Relaxed surfaces of Ni2H (Pbcn)

Miller indices refer to the conventional cell with roughly a = 4.1 Å, b = 5.1 Å, c = 4.4 Å. A slab's termination, or an adsorbate's site, needn't be the most stable one. Unless it was free, the lattice is the bulk crystal's, which may come from another functional.

A (100) slab (12 H and 24 Ni atoms, net moment 7.4 μB), relaxed in RPBE:
36
Lattice="4.4639 0 0 0 5.1582 0 0 0 26.7504" pbc="T T F"
H 3.359 0.649 7.203
Ni 1.882 0.618 8.082
Ni 4.099 1.921 8.058
Ni 1.842 3.266 8.102
Ni 4.105 4.546 8.079
H 1.112 1.921 8.999
H 3.382 3.227 8.989
Ni 0.38 0.643 10.172
Ni 2.604 1.939 10.203
Ni 0.366 3.221 10.177
Ni 2.599 4.515 10.183
H 3.349 0.661 11.27
H 1.111 4.498 11.272
Ni 1.862 0.642 12.321
Ni 4.095 1.939 12.301
Ni 1.861 3.218 12.301
Ni 4.093 4.518 12.314
H 1.112 1.918 13.382
H 3.352 3.241 13.368
Ni 0.371 0.64 14.436
Ni 2.602 1.94 14.449
Ni 0.368 3.219 14.45
Ni 2.601 4.516 14.429
H 3.353 0.66 15.478
H 1.115 4.497 15.48
Ni 1.86 3.219 16.547
Ni 1.865 0.643 16.567
Ni 4.097 1.937 16.573
Ni 4.084 4.516 16.579
H 1.082 1.932 17.761
H 3.352 3.237 17.751
Ni 2.621 1.892 18.648
Ni 0.358 0.612 18.671
Ni 0.365 3.237 18.692
Ni 2.582 4.541 18.668
H 1.105 4.509 19.547

A (100) slab with H added as an adsorbate (25 H and 48 Ni atoms, net moment 15.1 μB), relaxed in RPBE with the first 38 atoms held:
73
Lattice="4.4639 5.1582 0 -4.4639 5.1582 0 0 0 26.7504" pbc="T T F"
H -1.105 5.807 5.953
H 3.359 5.807 5.953
Ni -0.365 1.921 6.808
Ni -0.358 4.546 6.829
Ni -2.582 5.776 6.832
Ni 1.882 5.776 6.832
Ni -0.365 7.079 6.808
Ni -0.358 9.704 6.829
Ni -2.621 3.266 6.852
Ni 1.842 3.266 6.852
H 1.112 1.921 7.749
H -1.082 3.227 7.739
H 1.112 7.079 7.749
H -1.082 8.385 7.739
Ni 0.38 0.643 8.922
Ni 0.366 3.221 8.927
Ni -1.865 4.515 8.933
Ni 2.599 4.515 8.933
Ni 0.38 5.801 8.922
Ni 0.366 8.379 8.927
Ni -1.86 7.098 8.953
Ni 2.604 7.098 8.953
H -3.353 4.498 10.022
H 1.111 4.498 10.022
H -1.115 5.82 10.02
H 3.349 5.82 10.02
Ni -0.368 1.939 11.051
Ni -2.602 3.218 11.051
Ni 1.861 3.218 11.051
Ni -0.371 4.518 11.064
Ni -2.601 5.8 11.071
Ni 1.862 5.8 11.071
Ni -0.368 7.097 11.051
Ni -0.371 9.676 11.064
H 1.112 1.918 12.132
H -1.112 3.241 12.118
H 1.112 7.076 12.132
H -1.112 8.399 12.118
Ni 0.37 0.64 13.182
Ni 0.368 3.219 13.199
Ni -1.862 4.516 13.181
Ni 2.6 4.517 13.181
Ni 0.371 5.798 13.187
Ni -1.861 7.098 13.2
Ni 2.6 7.098 13.202
Ni 0.369 8.376 13.199
H -3.346 4.497 14.23
H 1.11 4.499 14.232
H -1.112 5.816 14.238
H 3.353 5.819 14.222
Ni -0.371 1.936 15.317
Ni -2.6 3.226 15.309
Ni 1.861 3.212 15.302
Ni -0.38 4.511 15.327
Ni -2.604 5.801 15.313
Ni 1.858 5.801 15.325
Ni -0.362 7.095 15.316
Ni -0.38 9.673 15.32
H 1.091 1.919 16.502
H -1.126 3.273 16.524
H 1.073 7.064 16.513
H -1.117 8.384 16.478
Ni 0.331 0.612 17.413
Ni 0.377 3.218 17.432
Ni 2.59 4.542 17.405
Ni -1.851 7.071 17.42
Ni 2.621 7.058 17.393
Ni 0.371 8.404 17.427
Ni -1.894 4.544 17.466
Ni 0.373 5.763 17.464
H -3.399 4.494 18.301
H 1.154 4.478 18.291
H -1.099 5.835 18.282

A (100) slab with H added as an adsorbate (25 H and 48 Ni atoms, net moment 15.1 μB), relaxed in RPBE with the first 38 atoms held:
73
Lattice="4.4639 5.1582 0 -4.4639 5.1582 0 0 0 26.7504" pbc="T T F"
H -1.105 5.807 5.953
H 3.359 5.807 5.953
Ni -0.365 1.921 6.808
Ni -0.358 4.546 6.829
Ni -2.582 5.776 6.832
Ni 1.882 5.776 6.832
Ni -0.365 7.079 6.808
Ni -0.358 9.704 6.829
Ni -2.621 3.266 6.852
Ni 1.842 3.266 6.852
H 1.112 1.921 7.749
H -1.082 3.227 7.739
H 1.112 7.079 7.749
H -1.082 8.385 7.739
Ni 0.38 0.643 8.922
Ni 0.366 3.221 8.927
Ni -1.865 4.515 8.933
Ni 2.599 4.515 8.933
Ni 0.38 5.801 8.922
Ni 0.366 8.379 8.927
Ni -1.86 7.098 8.953
Ni 2.604 7.098 8.953
H -3.353 4.498 10.022
H 1.111 4.498 10.022
H -1.115 5.82 10.02
H 3.349 5.82 10.02
Ni -0.368 1.939 11.051
Ni -2.602 3.218 11.051
Ni 1.861 3.218 11.051
Ni -0.371 4.518 11.064
Ni -2.601 5.8 11.071
Ni 1.862 5.8 11.071
Ni -0.368 7.097 11.051
Ni -0.371 9.676 11.064
H 1.112 1.918 12.132
H -1.112 3.241 12.118
H 1.112 7.076 12.132
H -1.112 8.399 12.118
Ni 0.371 0.638 13.185
Ni 0.368 3.219 13.2
Ni -1.863 4.515 13.181
Ni 2.601 4.517 13.18
Ni 0.369 5.798 13.185
Ni -1.864 7.098 13.199
Ni 2.599 7.097 13.198
Ni 0.367 8.378 13.2
H -3.349 4.495 14.236
H 1.116 4.499 14.235
H -1.11 5.82 14.225
H 3.351 5.813 14.235
Ni -0.364 1.937 15.305
Ni -2.6 3.214 15.302
Ni 1.862 3.223 15.302
Ni -0.377 4.515 15.333
Ni -2.598 5.8 15.32
Ni 1.865 5.806 15.322
Ni -0.363 7.096 15.32
Ni -0.376 9.679 15.333
H 1.114 1.929 16.448
H -1.115 3.258 16.453
H -1.101 8.409 16.489
H 1.133 7.087 16.551
Ni 2.573 4.526 17.413
Ni -1.886 4.557 17.41
Ni 0.36 5.764 17.414
Ni -1.818 7.054 17.391
Ni 2.64 7.062 17.431
Ni 0.372 8.406 17.433
Ni 0.368 0.637 17.464
Ni 0.356 3.213 17.478
H -0.382 1.902 18.346
H -3.35 4.515 18.299
H 1.104 4.502 18.295

A (100) slab with H added as an adsorbate (25 H and 48 Ni atoms, net moment 14.8 μB), relaxed in RPBE with the first 38 atoms held:
73
Lattice="4.4639 5.1582 0 -4.4639 5.1582 0 0 0 26.7504" pbc="T T F"
H -1.105 5.807 5.953
H 3.359 5.807 5.953
Ni -0.365 1.921 6.808
Ni -0.358 4.546 6.829
Ni -2.582 5.776 6.832
Ni 1.882 5.776 6.832
Ni -0.365 7.079 6.808
Ni -0.358 9.704 6.829
Ni -2.621 3.266 6.852
Ni 1.842 3.266 6.852
H 1.112 1.921 7.749
H -1.082 3.227 7.739
H 1.112 7.079 7.749
H -1.082 8.385 7.739
Ni 0.38 0.643 8.922
Ni 0.366 3.221 8.927
Ni -1.865 4.515 8.933
Ni 2.599 4.515 8.933
Ni 0.38 5.801 8.922
Ni 0.366 8.379 8.927
Ni -1.86 7.098 8.953
Ni 2.604 7.098 8.953
H -3.353 4.498 10.022
H 1.111 4.498 10.022
H -1.115 5.82 10.02
H 3.349 5.82 10.02
Ni -0.368 1.939 11.051
Ni -2.602 3.218 11.051
Ni 1.861 3.218 11.051
Ni -0.371 4.518 11.064
Ni -2.601 5.8 11.071
Ni 1.862 5.8 11.071
Ni -0.368 7.097 11.051
Ni -0.371 9.676 11.064
H 1.112 1.918 12.132
H -1.112 3.241 12.118
H 1.112 7.076 12.132
H -1.112 8.399 12.118
Ni 0.37 0.639 13.185
Ni 0.368 3.22 13.199
Ni -1.862 4.515 13.179
Ni 2.602 4.519 13.177
Ni 0.369 5.799 13.189
Ni -1.861 7.097 13.197
Ni 2.598 7.097 13.198
Ni 0.367 8.377 13.203
H -3.353 4.497 14.238
H 1.111 4.498 14.236
H -1.108 5.822 14.234
H 3.355 5.815 14.236
Ni -0.371 1.938 15.319
Ni -2.602 3.218 15.295
Ni 1.872 3.225 15.291
Ni -0.374 4.505 15.342
Ni -2.589 5.792 15.312
Ni 1.864 5.803 15.314
Ni -0.373 7.096 15.337
Ni -0.373 9.684 15.342
H 1.113 1.927 16.236
H -1.08 3.237 16.526
H 1.084 7.094 16.511
H -1.131 8.379 16.514
Ni -1.871 4.525 17.415
Ni 2.593 4.566 17.411
Ni 0.352 5.773 17.413
Ni -1.865 7.057 17.436
Ni 2.612 7.056 17.395
Ni 0.359 8.405 17.43
Ni 0.383 0.639 17.472
Ni 0.392 3.219 17.489
H -3.358 4.492 18.289
H 1.108 4.539 18.287
H 1.101 1.922 18.356
